Relaxed surfaces of CaZrO3 (Pnma)

Miller indices refer to the conventional cell with roughly a = 5.8 Å, b = 8.0 Å, c = 5.6 Å. A slab's termination, or an adsorbate's site, needn't be the most stable one. Unless it was free, the lattice is the bulk crystal's, which may come from another functional.

A (010) slab (4 Ca, 12 O and 4 Zr atoms), relaxed in r2SCAN with the first 10 atoms held:
20
Lattice="5.5785 0 0 0 5.7707 0 0 0 21.489" pbc="T T F"
O 1.102 1.73 7.828
O 1.687 4.616 7.828
Zr 0 0 8.288
Zr 2.789 2.885 8.288
O 3.891 1.155 8.747
O 4.477 4.04 8.747
O 0.602 0.24 10.291
Ca 5.502 2.588 10.291
O 2.188 3.126 10.291
Ca 2.866 5.473 10.291
O 3.37 2.578 6.356
O 4.998 5.463 6.356
Ca 2.9 0.36 6.521
Ca 5.468 3.245 6.521
O 3.988 1.286 11.791
O 4.373 4.175 11.788
Zr 2.692 2.867 12.202
Zr 0.096 5.752 12.202
O 1.104 1.732 12.623
O 1.677 4.613 12.632

A (010) slab with CO added as an adsorbate (1 C, 4 Ca, 13 O and 4 Zr atoms), relaxed in r2SCAN with the first 6 atoms held:
22
Lattice="5.5785 0 0 0 5.7707 0 0 0 21.489" pbc="T T F"
O 3.37 2.578 6.356
O 4.998 5.463 6.357
Ca 2.9 0.36 6.522
Ca 5.468 3.245 6.522
O 1.102 1.73 7.829
O 1.687 4.616 7.829
Zr 0.005 0.031 8.264
Zr 2.783 2.914 8.279
O 3.842 1.082 8.734
O 4.531 3.971 8.736
O 0.629 0.235 10.324
O 2.186 3.112 10.33
Ca 5.45 2.651 10.463
Ca 2.931 5.507 10.462
O 3.995 1.309 11.871
O 4.383 4.207 11.882
Zr 0.131 0.001 12.223
Zr 2.67 2.869 12.273
O 1.071 1.77 12.716
O 1.703 4.648 12.689
C 4.032 2.93 14.501
O 4.781 3.039 15.333

A (010) slab with CO added as an adsorbate (1 C, 4 Ca, 13 O and 4 Zr atoms), relaxed in r2SCAN with the first 6 atoms held:
22
Lattice="5.5785 0 0 0 5.7707 0 0 0 21.489" pbc="T T F"
O 1.104 1.732 6.365
O 1.677 4.613 6.356
Zr 2.692 2.867 6.786
Zr 0.096 5.752 6.786
O 3.988 1.286 7.197
O 4.373 4.175 7.201
Ca 5.462 2.614 8.575
Ca 2.906 5.506 8.576
O 0.604 0.195 8.697
O 2.182 3.085 8.702
O 3.836 1.06 10.308
O 4.527 3.931 10.292
Zr 2.784 2.884 10.748
Zr 5.573 5.766 10.774
O 1.103 1.688 11.221
O 1.697 4.569 11.242
Ca 2.878 0.336 12.533
Ca 5.492 3.214 12.525
O 3.36 2.561 12.695
O 4.98 5.44 12.652
C 2.022 3.554 14.197
O 2.689 4.31 14.737

A (010) slab (4 Ca, 12 O and 4 Zr atoms), relaxed in r2SCAN with the first 6 atoms held:
20
Lattice="5.5785 0 0 0 5.7707 0 0 0 21.489" pbc="T T F"
O 3.37 2.578 6.356
O 4.998 5.463 6.357
Ca 2.9 0.36 6.522
Ca 5.468 3.245 6.522
O 1.102 1.73 7.829
O 1.687 4.616 7.829
Zr 0.003 0.032 8.268
Zr 2.786 2.917 8.269
O 3.833 1.078 8.73
O 4.536 3.962 8.73
O 0.608 0.231 10.327
O 2.183 3.115 10.327
Ca 5.45 2.652 10.478
Ca 2.919 5.536 10.477
O 3.995 1.325 11.884
O 4.373 4.212 11.884
Zr 0.122 0.006 12.238
Zr 2.67 2.891 12.239
O 1.083 1.776 12.675
O 1.705 4.659 12.675

A (010) slab with H2O added as an adsorbate (4 Ca, 2 H, 13 O and 4 Zr atoms), relaxed in r2SCAN with the first 6 atoms held:
23
Lattice="5.5785 0 0 0 5.7707 0 0 0 21.489" pbc="T T F"
O 1.104 1.732 6.365
O 1.677 4.613 6.356
Zr 2.692 2.867 6.786
Zr 0.096 5.752 6.786
O 3.988 1.286 7.197
O 4.373 4.175 7.201
Ca 5.449 2.618 8.573
Ca 2.919 5.498 8.601
O 0.616 0.211 8.697
O 2.17 3.066 8.711
O 3.9 1.148 10.237
O 4.465 4.009 10.211
Zr 2.819 2.862 10.687
Zr 5.562 0.016 10.791
O 1.682 4.534 11.204
O 1.172 1.674 11.341
O 4.902 5.423 12.615
Ca 2.76 0.185 12.698
Ca 0.157 3.345 12.722
O 3.518 2.52 12.766
H 2.988 3.114 13.362
O 1.89 4.212 14.066
H 1.982 4.171 15.02

A (010) slab with H2O added as an adsorbate (4 Ca, 2 H, 13 O and 4 Zr atoms), relaxed in r2SCAN with the first 6 atoms held:
23
Lattice="5.5785 0 0 0 5.7707 0 0 0 21.489" pbc="T T F"
O 3.37 2.578 6.356
O 4.998 5.463 6.357
Ca 2.9 0.36 6.522
Ca 5.468 3.245 6.522
O 1.102 1.73 7.829
O 1.687 4.616 7.829
Zr 2.785 2.91 8.239
Zr 0.004 0.018 8.309
O 3.818 1.083 8.716
O 4.522 3.95 8.715
O 0.559 0.199 10.338
O 2.149 3.18 10.332
Ca 2.845 5.508 10.35
Ca 5.478 2.589 10.4
O 3.942 1.294 11.758
O 4.383 4.161 11.829
Zr 2.713 2.828 12.176
Zr 5.491 0.034 12.426
O 1.088 1.785 12.58
O 1.831 4.748 12.835
H 2.46 5.295 13.33
O 4.691 5.768 14.277
H 4.795 0.444 15.115

A (010) slab with H2O added as an adsorbate (4 Ca, 2 H, 13 O and 4 Zr atoms), relaxed in r2SCAN with the first 6 atoms held:
23
Lattice="5.5785 0 0 0 5.7707 0 0 0 21.489" pbc="T T F"
O 3.37 2.578 6.356
O 4.998 5.463 6.357
Ca 2.9 0.36 6.522
Ca 5.468 3.245 6.522
O 1.102 1.73 7.829
O 1.687 4.616 7.829
Zr 0.007 0.022 8.286
Zr 2.784 2.917 8.257
O 3.838 1.087 8.728
O 4.529 3.96 8.712
O 2.143 3.142 10.315
O 0.594 0.208 10.351
Ca 5.442 2.604 10.431
Ca 2.917 5.538 10.445
O 3.99 1.337 11.829
O 4.394 4.186 11.801
Zr 2.678 2.882 12.193
Zr 0.105 5.748 12.315
O 1.095 1.767 12.682
O 1.804 4.715 12.771
H 3.287 5.349 13.694
O 4.149 5.502 14.172
H 3.985 0.464 14.773

A (010) slab with H2O added as an adsorbate (4 Ca, 2 H, 13 O and 4 Zr atoms), relaxed in r2SCAN with the first 6 atoms held:
23
Lattice="5.5785 0 0 0 5.7707 0 0 0 21.489" pbc="T T F"
O 1.104 1.732 6.365
O 1.677 4.613 6.356
Zr 2.692 2.867 6.786
Zr 0.096 5.752 6.786
O 3.988 1.286 7.197
O 4.373 4.175 7.201
Ca 5.446 2.618 8.571
Ca 2.921 5.499 8.599
O 0.616 0.212 8.697
O 2.168 3.066 8.713
O 3.904 1.155 10.232
O 4.46 4.013 10.21
Zr 2.816 2.86 10.688
Zr 5.56 0.015 10.791
O 1.675 4.529 11.212
O 1.179 1.666 11.353
O 4.893 5.427 12.611
Ca 2.752 0.185 12.702
Ca 0.158 3.344 12.728
O 3.516 2.529 12.767
H 2.99 3.116 13.371
O 1.874 4.215 14.08
H 1.901 4.224 15.038

A (010) slab (4 Ca, 12 O and 4 Zr atoms), relaxed in r2SCAN with the first 6 atoms held:
20
Lattice="5.5785 0 0 0 5.7707 0 0 0 21.489" pbc="T T F"
O 1.104 1.732 6.365
O 1.677 4.613 6.356
Zr 2.692 2.867 6.786
Zr 0.096 5.752 6.786
O 3.988 1.286 7.197
O 4.373 4.175 7.201
Ca 5.465 2.613 8.57
Ca 2.899 5.507 8.571
O 0.601 0.197 8.699
O 2.187 3.083 8.7
O 3.832 1.037 10.306
O 4.543 3.915 10.314
Zr 2.788 2.88 10.768
Zr 0 5.764 10.767
O 1.1 1.682 11.223
O 1.693 4.571 11.222
Ca 2.891 0.33 12.49
Ca 5.474 3.215 12.488
O 3.367 2.55 12.672
O 4.997 5.435 12.671
